Relaxed crystal structures

Mg3TcN4 (P2/c), relaxed in r2SCAN:
{"group": "P2/c", "cell": {"a": 5.275, "b": 6.15, "c": 5.25, "beta": 109.04}, "sites": [["Tc", "2e", 0, 0.1635, 0.25], ["Mg", "2e", 0, 0.636, 0.25], ["Mg", "2f", 0.5, 0.3779, 0.25], ["Mg", "2f", 0.5, 0.8816, 0.25], ["N", "4g", 0.227, 0.1156, 0.0142], ["N", "4g", 0.2416, 0.3624, 0.4867]]}

Mg3TcN4 (P-1), relaxed in r2SCAN:
{"group": "P-1", "cell": {"a": 5.406, "b": 6.044, "c": 5.313, "alpha": 90.18, "beta": 111.46, "gamma": 88.04}, "sites": [["Tc", "2i", 0.0452, 0.1338, 0.2348], ["Mg", "2i", -0.0041, 0.6204, 0.2539], ["Mg", "2i", 0.5165, 0.3815, 0.2609], ["Mg", "2i", 0.5099, 0.8732, 0.2445], ["N", "2i", 0.249, 0.1281, 0.0085], ["N", "2i", 0.7839, 0.1059, 0.5305], ["N", "2i", 0.2483, 0.3642, 0.4842], ["N", "2i", 0.7664, 0.345, 0.0281]]}

CeHf3N4 (R-3m), relaxed in r2SCAN:
{"group": "R-3m", "cell": {"a": 3.238, "c": 33.1}, "sites": [["Ce", "3a", 0, 0, 0], ["Hf", "3b", 0, 0, 0.5], ["Hf", "6c", 0, 0, 0.2467], ["N", "6c", 0, 0, 0.1278], ["N", "6c", 0, 0, 0.3857]]}
